Relaxed point defects in BaAlBO4 (Cm)

Each is one defect in a periodic cell, named by the atoms that it adds and removes. Nearby atoms may have rearranged, and its site needn't be the most stable one. Unless it was free, the lattice is the bulk crystal's, which may come from another functional.

Pt in place of one Al atom (Al7B8Ba8O32Pt, charge +1, atomic moments summing to 1.8 μB), loosely relaxed in r2SCAN:
56
Lattice="-5.7348 0 8.2793 -8.806 -5.2038 0.0031 8.806 -5.2038 -0.0031" pbc="T T T"
Ba -0.077 -5.177 0.074
B 1.268 -7.831 0.892
O -0.21 -7.708 0.933
B 5.717 -5.206 0.921
O -0.187 -2.637 0.872
O 4.239 -5.163 0.961
B 1.254 -2.599 0.963
B -2.976 -5.07 1.099
O 1.901 -6.662 1.516
O -2.78 -6.454 1.518
O -2.597 -1.263 1.534
O -2.522 -9.249 1.638
O -4.303 -4.419 1.623
O 1.855 -3.767 1.647
O -7.301 -3.928 1.67
O -7.411 -6.528 1.836
O -2.029 -4.214 1.769
Al -1.655 -7.771 1.932
Al 2.815 -5.224 1.956
Al -1.521 -2.552 1.992
Pt -5.933 -5.301 2.159
O -1.191 -7.616 3.588
O 3.291 -5.389 3.611
O -1.117 -2.347 3.661
O -5.347 -5.958 3.868
Ba 1.467 -7.807 4.085
Ba 5.946 -5.193 4.088
Ba -2.806 -5.142 4.17
Ba 1.497 -2.677 4.234
B -1.497 -7.73 5.017
B 2.942 -5.33 5.031
O 1.479 -5.228 5.149
B -1.426 -2.492 5.089
O -2.951 -7.777 5.218
B -5.819 -5.384 5.329
O -7.233 -5.11 5.328
O -2.875 -2.534 5.278
O -9.655 -3.728 5.581
O -0.822 -3.733 5.633
O -5.221 -9.365 5.664
O -0.957 -6.537 5.706
O -5.033 -4.214 5.703
O -5.432 -1.366 5.725
O -9.648 -6.557 5.828
O -5.491 -6.565 6.077
Al 0.032 -5.174 6.085
Al -4.395 -7.926 6.158
Al -8.783 -5.101 6.178
Al -4.353 -2.645 6.17
O -3.984 -8.067 7.836
O 0.372 -5.144 7.78
O -8.664 -4.935 7.922
O -3.946 -2.441 7.886
Ba -1.401 -7.676 8.116
Ba 3 -5.221 8.181
Ba -1.332 -2.661 8.175

Pt in place of one Al atom (Al7B8Ba8O32Pt, charge +3), loosely relaxed in r2SCAN:
56
Lattice="-5.7348 0 8.2793 -8.806 -5.2038 0.0031 8.806 -5.2038 -0.0031" pbc="T T T"
B 1.222 -3.035 0.692
O -6.588 -3.87 0.822
B 1.408 -7.727 0.877
O -0.089 -2.706 0.896
B -2.971 -5.216 0.983
B 5.758 -5.166 0.979
O 0.004 -7.984 1.14
O 4.3 -5.236 1.09
O -2.441 -6.467 1.446
O -2.437 -1.232 1.418
O -4.405 -4.936 1.633
O -2.34 -4.077 1.587
O 1.857 -3.889 1.56
O -2.507 -9.247 1.762
O 2.009 -6.81 1.813
Al -1.509 -2.574 1.939
Al -1.515 -7.86 2.024
Al 2.868 -5.29 2.033
Pt -6.201 -5.049 2.243
O -7.81 -5.736 2.442
O -1.085 -2.52 3.593
O -1.152 -7.559 3.677
O 3.212 -5.093 3.711
O -5.418 -5.699 3.838
Ba -2.756 -5.196 4.113
Ba 5.898 -5.199 4.148
Ba 1.479 -2.772 4.191
Ba 1.412 -7.708 4.296
B -1.456 -2.57 5.015
B -1.513 -7.726 5.086
B 2.989 -5.238 5.148
O -2.909 -2.63 5.126
O -2.964 -7.686 5.214
B -5.924 -5.311 5.251
O -7.33 -5.044 5.309
O 1.541 -5.193 5.385
O -9.786 -3.772 5.633
O -0.857 -3.774 5.62
O -9.739 -6.604 5.72
O -5.322 -1.327 5.675
O -5.632 -6.6 5.847
O -0.881 -6.597 5.831
O -5.135 -4.21 5.752
O -5.127 -9.35 5.87
Al -4.395 -7.81 6.15
Al -8.885 -5.162 6.1
Al -4.339 -2.685 6.075
Al 0.007 -5.157 6.173
O -4.073 -7.322 7.798
O -8.77 -5.155 7.846
O 0.342 -4.922 7.846
O -3.915 -2.604 7.812
Ba -1.323 -7.759 8.194
Ba -5.97 -5.439 8.225
Ba 2.917 -5.297 8.158
Ba -1.225 -2.67 8.165

Pt in place of one Al atom (Al7B8Ba8O32Pt, charge -1), loosely relaxed in r2SCAN:
56
Lattice="-5.7348 0 8.2793 -8.806 -5.2038 0.0031 8.806 -5.2038 -0.0031" pbc="T T T"
Ba 0.122 -10.309 0.014
Ba -0.103 -5.242 0.029
Ba -4.632 -2.822 0.086
O -4.632 -5.428 0.949
B -3.128 -5.414 0.927
O -0.255 -2.753 0.92
O -0.242 -7.791 0.981
B 1.254 -7.653 0.957
O 4.222 -5.293 0.964
B 5.712 -5.347 0.991
B 1.212 -2.544 0.964
O -2.589 -4.171 1.483
O 1.925 -3.705 1.52
O -6.9 -3.558 1.499
O -2.548 -9.367 1.716
O -2.618 -6.554 1.673
O 1.634 -6.395 1.714
O -2.691 -1.37 1.72
O -7.418 -6.569 1.798
Al -1.668 -2.757 1.936
Al -1.616 -7.927 2.021
Al 2.804 -5.131 1.969
Pt -5.872 -5.578 2.564
O 3.275 -5.002 3.644
O -1.255 -2.969 3.618
O -1.116 -7.883 3.688
O -5.078 -4.35 3.938
Ba 1.577 -7.801 4.016
Ba -2.719 -5.339 4.097
Ba 1.447 -2.767 4.124
Ba -2.838 -0.084 4.169
O -7.162 -5.242 5.006
B -1.416 -7.909 5.138
B 2.985 -5.098 5.091
B -1.425 -2.759 5.077
B -5.673 -4.894 5.187
O -2.882 -7.96 5.303
O 1.55 -5.337 5.272
O -2.847 -2.709 5.424
O -9.554 -6.699 5.452
O -5.007 -6.102 5.654
O -5.026 -0.98 5.669
O -5.448 -9.01 5.773
O -0.879 -6.709 5.794
O -9.629 -3.905 5.756
O -0.78 -3.88 5.795
Al -8.664 -5.314 6.02
Al -4.386 -7.66 6.112
O -5.565 -3.772 6.123
Al 0.091 -5.335 6.218
Al -4.374 -2.491 6.225
O -4.111 -7.452 7.805
O -8.474 -5.539 7.754
O 0.487 -5.34 7.902
O -4.006 -2.259 7.903
Ba -1.408 -2.711 8.239

Pt in place of one Al atom (Al7B8Ba8O32Pt, charge -3), loosely relaxed in r2SCAN:
56
Lattice="-5.7348 0 8.2793 -8.806 -5.2038 0.0031 8.806 -5.2038 -0.0031" pbc="T T T"
Ba 0.077 -10.313 0.071
Ba -4.648 -2.771 0.14
Ba 4.168 -2.546 0.155
B -2.868 -5.307 0.544
O -0.334 -2.909 0.935
B 1.296 -7.711 0.966
O -0.178 -7.629 1.035
B 5.75 -5.308 1.002
B 1.097 -2.627 1.025
O 4.28 -5.163 1.066
O -2.708 -6.505 1.453
O -2.734 -4.118 1.452
O -6.998 -3.688 1.486
O -2.393 -9.339 1.656
O 1.916 -6.529 1.708
O 1.87 -3.758 1.662
O -7.584 -6.642 1.766
O -2.659 -1.328 1.763
Al -1.634 -7.789 1.936
Al -1.712 -2.79 1.959
Al 2.863 -5.123 2.083
Pt -5.957 -5.78 2.55
O -1.248 -7.684 3.639
O 3.329 -5.032 3.742
O -1.303 -2.937 3.662
Ba -2.896 -5.333 3.937
O -5.225 -4.464 3.889
Ba -7.34 -2.774 4.005
Ba -7.382 -7.743 4.193
Ba -2.765 -0.101 4.192
B -1.48 -7.848 5.116
O -7.251 -5.216 5.161
B 2.943 -5.092 5.156
B -5.803 -4.919 5.167
B -1.445 -2.727 5.156
O -2.939 -8.05 5.293
O 1.511 -5.419 5.284
O -2.883 -2.654 5.446
O -9.569 -6.66 5.547
O -9.546 -3.815 5.609
O -5.015 -6.102 5.675
O -5.589 -8.976 5.823
O -1.051 -6.634 5.817
O -5.004 -0.888 5.821
O -0.823 -3.84 5.872
O -5.59 -3.714 6.021
Al -4.436 -7.691 6.091
Al 0.028 -5.321 6.213
Al -4.415 -2.468 6.231
Al -8.724 -5.248 6.302
O -7.655 -5.376 7.733
O -4.086 -7.568 7.784
O 0.451 -5.417 7.897
O -4.103 -2.466 7.932
O -9.853 -5.258 8.011
Ba -5.294 -5.186 8.153

Pt in place of one Al atom (Al7B8Ba8O32Pt, charge -2, atomic moments summing to 0.9 μB), loosely relaxed in r2SCAN:
56
Lattice="-5.7348 0 8.2793 -8.806 -5.2038 0.0031 8.806 -5.2038 -0.0031" pbc="T T T"
Ba -0.056 -5.262 0.025
Ba -8.673 -5.123 0.041
Ba 4.318 -2.68 0.004
Ba -4.624 -2.833 0.139
O -4.535 -5.396 0.753
O -0.28 -2.772 0.849
B -3.097 -5.414 0.856
O -0.219 -7.798 1.008
B 1.276 -7.675 0.972
B 5.721 -5.35 0.993
O 4.234 -5.283 1.005
B 1.185 -2.555 0.952
O -2.559 -4.176 1.48
O 1.89 -3.739 1.493
O -6.89 -3.585 1.505
O -2.516 -9.373 1.705
O -2.612 -6.561 1.669
O 1.678 -6.427 1.736
O -2.67 -1.37 1.728
O -7.484 -6.62 1.809
Al -1.644 -2.764 1.929
Al -1.607 -7.923 2.028
Al 2.802 -5.126 1.989
Pt -5.847 -5.671 2.54
O -1.219 -2.964 3.615
O -1.12 -7.941 3.704
O 3.27 -4.965 3.66
O -5.143 -4.398 3.976
Ba -7.222 -2.651 4.023
Ba -2.79 -5.326 4.065
Ba 1.483 -2.643 4.145
Ba -2.845 -0.086 4.176
O -7.203 -5.19 5.143
B 2.964 -5.089 5.102
B -1.429 -2.756 5.075
B -1.445 -7.912 5.155
B -5.722 -4.899 5.227
O -2.917 -7.943 5.277
O 1.533 -5.344 5.268
O -2.867 -2.703 5.368
O -9.588 -6.683 5.472
O -5.053 -6.114 5.712
O -5.033 -0.975 5.666
O -5.468 -9.015 5.806
O -0.907 -6.702 5.782
O -9.694 -3.908 5.82
O -0.809 -3.87 5.819
Al -4.402 -7.663 6.127
Al -8.689 -5.306 6.069
Al 0.069 -5.33 6.209
O -5.545 -3.761 6.156
Al -4.368 -2.484 6.222
O -8.31 -5.573 7.741
O -4.092 -7.475 7.817
O 0.472 -5.357 7.897
O -3.993 -2.248 7.898

Pt in place of one Al atom (Al7B8Ba8O32Pt, charge +2, atomic moments summing to 0.9 μB), loosely relaxed in r2SCAN:
56
Lattice="-5.7348 0 8.2793 -8.806 -5.2038 0.0031 8.806 -5.2038 -0.0031" pbc="T T T"
O -6.627 -3.902 0.702
B 1.464 -7.735 0.802
B 1.284 -3.066 0.766
B -2.94 -5.189 0.981
B 5.797 -5.183 0.964
O 0.031 -7.912 1.074
O 4.35 -5.234 1.133
O 0.072 -2.557 1.122
O -2.419 -6.476 1.405
O -2.4 -1.252 1.407
O -4.39 -5.028 1.536
O -2.203 -4.099 1.572
O 1.918 -3.944 1.611
O -2.422 -9.26 1.715
O 2.103 -6.886 1.794
Al -1.473 -7.841 1.987
Al -1.475 -2.58 1.976
Al 2.917 -5.354 2.064
Pt -6.187 -5.009 2.194
O -7.918 -5.158 2.679
O -1.124 -2.488 3.645
O -1.155 -7.558 3.655
O 3.263 -5.211 3.749
O -5.491 -5.769 3.803
Ba -2.819 -5.187 4.07
Ba 5.917 -5.19 4.111
Ba 1.434 -2.741 4.138
Ba 1.399 -7.751 4.262
B -1.539 -7.719 5.064
O -2.972 -2.589 5.126
B -1.511 -2.562 5.053
O -3.002 -7.701 5.152
B -5.952 -5.379 5.217
B 2.957 -5.271 5.179
O 1.494 -5.155 5.315
O -7.349 -5.064 5.315
O -9.81 -3.769 5.623
O -5.133 -4.263 5.683
O -0.942 -3.779 5.656
O -9.785 -6.601 5.778
O -0.934 -6.59 5.816
O -5.439 -1.371 5.792
O -5.142 -9.38 5.893
O -5.696 -6.649 5.867
Al -4.413 -7.817 6.142
Al -8.902 -5.158 6.104
Al -0.023 -5.156 6.148
Al -4.393 -2.723 6.079
O -4.017 -7.242 7.751
O -8.71 -5.101 7.83
O 0.339 -4.962 7.821
O -3.942 -2.777 7.807
Ba -1.306 -7.78 8.207
Ba -5.942 -5.4 8.196
Ba 2.924 -5.284 8.235
Ba -1.234 -2.667 8.206

Pt in place of one Al atom (Al18B19Ba19O76Pt, atomic moments summing to 0.9 μB), relaxed in r2SCAN:
133
Lattice="5.9386 10.4076 4.1365 -10.1378 -2.6019 8.2809 4.6069 -2.6019 12.4142" pbc="T T T"
O 3.246 5.234 3.713
Ba -2.832 -0.089 4.121
Ba 1.547 2.482 4.078
Ba 5.87 10.304 4.142
O 1.572 -0.064 5.144
B -1.486 2.594 5.103
B 2.862 5.115 5.127
O 1.402 4.984 5.197
O -5.361 -1.182 5.737
O -0.79 1.421 5.682
O 3.509 3.934 5.733
O 3.579 9.149 5.662
O -1.099 3.826 5.841
O 3.279 6.344 5.857
Al 0.119 0.002 6.115
Al -0.024 5.165 6.163
Al 4.35 7.685 6.186
O 0.512 0.047 7.801
O -3.973 2.622 7.851
O 0.346 5.2 7.861
O 4.554 7.748 7.906
Ba -5.753 0.048 8.26
Ba 3.071 -0.008 8.332
Ba -1.335 2.668 8.274
Ba 3.015 5.264 8.332
O -7.906 -1.449 8.909
B 4.406 2.549 9.119
B 0.104 0.014 9.216
O 2.94 2.705 9.214
O -1.337 0.186 9.271
B -4.319 2.576 9.281
B 0.02 5.214 9.305
O -5.783 2.707 9.417
B 4.458 7.783 9.37
B -4.307 -2.467 9.509
O -1.432 5.334 9.466
O 5.052 3.745 9.705
O 0.49 -1.299 9.83
O 3.05 7.856 9.786
O -3.203 -1.606 9.92
O -3.876 1.284 9.865
O 4.832 1.35 9.857
O 0.482 3.958 9.926
O 0.702 6.36 9.947
O 5.07 6.564 9.939
O 5.157 8.971 9.889
O -7.873 0.869 9.986
O 0.784 1.092 9.97
O -3.629 3.687 10.002
O -5.476 -1.803 10.25
Pt -7.246 -2.657 10.339
Al -2.735 0.033 10.287
Al 1.55 2.625 10.261
Al 5.967 5.112 10.262
Al -2.888 5.219 10.405
Al 1.453 7.843 10.453
O 1.912 -2.57 11.915
O 1.995 2.798 11.928
O -2.323 0.234 11.962
O 6.323 4.957 11.954
O -2.534 5.444 12.114
O 1.434 7.931 12.191
Ba 4.604 2.572 12.32
Ba 0.296 -0.076 12.412
Ba -4.25 2.466 12.375
Ba 4.576 7.836 12.4
Ba -4.163 -2.623 12.471
Ba 0.171 5.194 12.474
B 1.664 2.613 13.349
B -7.105 -2.824 13.366
B 1.63 -2.651 13.356
O -4.181 -0.045 13.446
B -2.722 0.097 13.371
B 5.949 5.088 13.37
O 8.911 7.856 13.413
O 0.184 -2.693 13.525
O 0.2 2.497 13.493
B -2.902 5.219 13.525
O 4.484 5.286 13.465
O -6.487 -1.498 13.589
O 4.761 -0.219 13.65
O -4.298 4.801 13.624
O 2.333 1.373 13.844
O 2.215 -1.451 14.044
O -2.062 -1.077 13.984
O 6.657 6.237 13.99
O -2.334 1.333 14.104
O 2.152 3.774 14.122
O 6.344 3.811 14.073
O -1.985 4.225 14.101
O 1.913 6.556 14.088
O -6.61 -3.785 14.342
Al -5.692 -0.104 14.301
Al -1.282 -2.568 14.432
Al 3.19 -0.041 14.401
Al 7.477 2.508 14.436
Al -1.257 2.663 14.44
Al 3.034 5.242 14.445
O -2.885 6.533 14.356
Al 7.458 7.749 14.364
O -5.349 -0.24 15.993
O -0.863 -2.514 16.114
O 3.487 0.135 16.102
O -0.845 2.61 16.121
O 3.507 5.325 16.115
O -0.748 6.919 16.18
Ba -2.667 0.026 16.511
Ba 1.774 2.565 16.527
Ba 6.141 5.107 16.536
Ba -2.745 5.127 16.643
O -2.787 -2.598 17.532
B -1.305 -2.562 17.512
B -1.227 2.596 17.536
B 3.154 5.237 17.543
O 1.663 -0.181 17.607
O -2.702 2.522 17.624
O 1.698 5.133 17.67
O 3.807 4.055 18.143
O -5.084 -4.078 18.227
O -0.829 -1.367 18.226
O -0.623 1.429 18.193
O -0.769 3.819 18.214
O 3.639 6.46 18.247
Al -4.23 -2.581 18.504
Al 0.225 -0.029 18.573
Al 0.254 5.155 18.632
O -3.878 -2.133 20.147
O 0.713 5.03 20.308
Ba -1.124 2.588 20.679
Ba 3.318 5.215 20.687
B -3.989 -2.663 21.487
B 0.247 5.137 21.694
O 0.618 3.904 22.421
